Relaxed structures: NaBaLaBr6

Biaxial strain was applied to NaBaLaBr6 in the (0001) plane. Positive strain is tensile. The atoms and the rest of the lattice relaxed, so that the only stress is the imposed one.

NaBaLaBr6 (P3), -1% biaxial strain in the (0001) plane, relaxed in HSE06 (VASP):
{"group": "P3", "cell": {"a": 8.1, "c": 4.85}, "sites": [["Ba", "1b", "1/3", "2/3", 0.2418], ["Br", "3d", 0.0642, 0.6952, 0.7422], ["Br", "3d", 0.3937, 0.0982, 0.2402], ["La", "1c", "2/3", "1/3", 0.7444], ["Na", "1a", 0, 0, 0.0101]]}

NaBaLaBr6 (P3), -1% biaxial strain in the (0001) plane, relaxed in PBEsol (GPAW):
{"group": "P3", "cell": {"a": 8.005, "c": 4.765}, "sites": [["Ba", "1b", "1/3", "2/3", 0.24], ["Br", "3d", 0.0659, 0.6985, 0.7402], ["Br", "3d", 0.3938, 0.0985, 0.2408], ["La", "1c", "2/3", "1/3", 0.7435], ["Na", "1a", 0, 0, 0.0171]]}

NaBaLaBr6 (P3), -1% biaxial strain in the (0001) plane, relaxed in r2SCAN (VASP):
{"group": "P3", "cell": {"a": 8.085, "c": 4.855}, "sites": [["Ba", "1b", "1/3", "2/3", 0.2418], ["Br", "3d", 0.0659, 0.6983, 0.7419], ["Br", "3d", 0.3918, 0.0977, 0.2408], ["La", "1c", "2/3", "1/3", 0.7448], ["Na", "1a", 0, 0, 0.0089]]}

NaBaLaBr6 (P3), -0.5% biaxial strain in the (0001) plane, relaxed in HSE06 (VASP):
{"group": "P3", "cell": {"a": 8.141, "c": 4.824}, "sites": [["Ba", "1b", "1/3", "2/3", 0.2419], ["Br", "3d", 0.064, 0.6953, 0.7423], ["Br", "3d", 0.3949, 0.0982, 0.2404], ["La", "1c", "2/3", "1/3", 0.7443], ["Na", "1a", 0, 0, 0.0091]]}

NaBaLaBr6 (P3), -0.5% biaxial strain in the (0001) plane, relaxed in PBEsol (GPAW):
{"group": "P3", "cell": {"a": 8.046, "c": 4.738}, "sites": [["Ba", "1b", "1/3", "2/3", 0.2401], ["Br", "3d", 0.0654, 0.6983, 0.7404], ["Br", "3d", 0.3947, 0.0981, 0.2407], ["La", "1c", "2/3", "1/3", 0.7432], ["Na", "1a", 0, 0, 0.0172]]}

NaBaLaBr6 (P3), -0.5% biaxial strain in the (0001) plane, relaxed in r2SCAN (VASP):
{"group": "P3", "cell": {"a": 8.126, "c": 4.824}, "sites": [["Ba", "1b", "1/3", "2/3", 0.2409], ["Br", "3d", 0.0654, 0.6989, 0.7411], ["Br", "3d", 0.3934, 0.0974, 0.2396], ["La", "1c", "2/3", "1/3", 0.7426], ["Na", "1a", 0, 0, 0.0178]]}

NaBaLaBr6 (P3), +0.5% biaxial strain in the (0001) plane, relaxed in HSE06 (VASP):
{"group": "P3", "cell": {"a": 8.223, "c": 4.771}, "sites": [["Ba", "1b", "1/3", "2/3", 0.2423], ["Br", "3d", 0.0635, 0.6953, 0.7427], ["Br", "3d", 0.3969, 0.098, 0.2404], ["La", "1c", "2/3", "1/3", 0.7439], ["Na", "1a", 0, 0, 0.0082]]}

NaBaLaBr6 (P3), +0.5% biaxial strain in the (0001) plane, relaxed in PBEsol (GPAW):
{"group": "P3", "cell": {"a": 8.127, "c": 4.684}, "sites": [["Ba", "1b", "1/3", "2/3", 0.2406], ["Br", "3d", 0.0645, 0.698, 0.7408], ["Br", "3d", 0.3963, 0.0975, 0.2406], ["La", "1c", "2/3", "1/3", 0.7428], ["Na", "1a", 0, 0, 0.016]]}

NaBaLaBr6 (P3), +0.5% biaxial strain in the (0001) plane, relaxed in r2SCAN (VASP):
{"group": "P3", "cell": {"a": 8.207, "c": 4.77}, "sites": [["Ba", "1b", "1/3", "2/3", 0.2416], ["Br", "3d", 0.0649, 0.6987, 0.7418], ["Br", "3d", 0.3952, 0.0971, 0.24], ["La", "1c", "2/3", "1/3", 0.7431], ["Na", "1a", 0, 0, 0.0133]]}

NaBaLaBr6 (P3), +1% biaxial strain in the (0001) plane, relaxed in HSE06 (VASP):
{"group": "P3", "cell": {"a": 8.264, "c": 4.744}, "sites": [["Ba", "1b", "1/3", "2/3", 0.2422], ["Br", "3d", 0.0633, 0.6955, 0.7427], ["Br", "3d", 0.3981, 0.098, 0.2402], ["La", "1c", "2/3", "1/3", 0.7432], ["Na", "1a", 0, 0, 0.0097]]}

NaBaLaBr6 (P3), +1% biaxial strain in the (0001) plane, relaxed in PBEsol (GPAW):
{"group": "P3", "cell": {"a": 8.167, "c": 4.658}, "sites": [["Ba", "1b", "1/3", "2/3", 0.2409], ["Br", "3d", 0.0642, 0.698, 0.7411], ["Br", "3d", 0.3972, 0.0973, 0.2406], ["La", "1c", "2/3", "1/3", 0.7427], ["Na", "1a", 0, 0, 0.015]]}

NaBaLaBr6 (P3), +1% biaxial strain in the (0001) plane, relaxed in r2SCAN (VASP):
{"group": "P3", "cell": {"a": 8.248, "c": 4.743}, "sites": [["Ba", "1b", "1/3", "2/3", 0.2414], ["Br", "3d", 0.0647, 0.6989, 0.7416], ["Br", "3d", 0.3964, 0.097, 0.2398], ["La", "1c", "2/3", "1/3", 0.7426], ["Na", "1a", 0, 0, 0.0153]]}

NaBaLaBr6 (P3), +1% biaxial strain in the (0001) plane, other dimensions held, relaxed in HSE06 (VASP):
{"group": "P3", "cell": {"a": 8.264, "c": 4.798}, "sites": [["Ba", "1b", "1/3", "2/3", 0.243], ["Br", "3d", 0.0628, 0.6934, 0.7434], ["Br", "3d", 0.3979, 0.0985, 0.2402], ["La", "1c", "2/3", "1/3", 0.744], ["Na", "1a", 0, 0, 0.0058]]}

NaBaLaBr6 (P3), +1% biaxial strain in the (0001) plane, other dimensions held, relaxed in PBEsol (GPAW):
{"group": "P3", "cell": {"a": 8.167, "c": 4.711}, "sites": [["Ba", "1b", "1/3", "2/3", 0.2415], ["Br", "3d", 0.0639, 0.6959, 0.7418], ["Br", "3d", 0.3973, 0.0981, 0.2407], ["La", "1c", "2/3", "1/3", 0.7432], ["Na", "1a", 0, 0, 0.0115]]}

NaBaLaBr6 (P3), +1% biaxial strain in the (0001) plane, other dimensions held, relaxed in r2SCAN (VASP):
{"group": "P3", "cell": {"a": 8.248, "c": 4.797}, "sites": [["Ba", "1b", "1/3", "2/3", 0.2429], ["Br", "3d", 0.0643, 0.6966, 0.7431], ["Br", "3d", 0.396, 0.0976, 0.2405], ["La", "1c", "2/3", "1/3", 0.744], ["Na", "1a", 0, 0, 0.006]]}
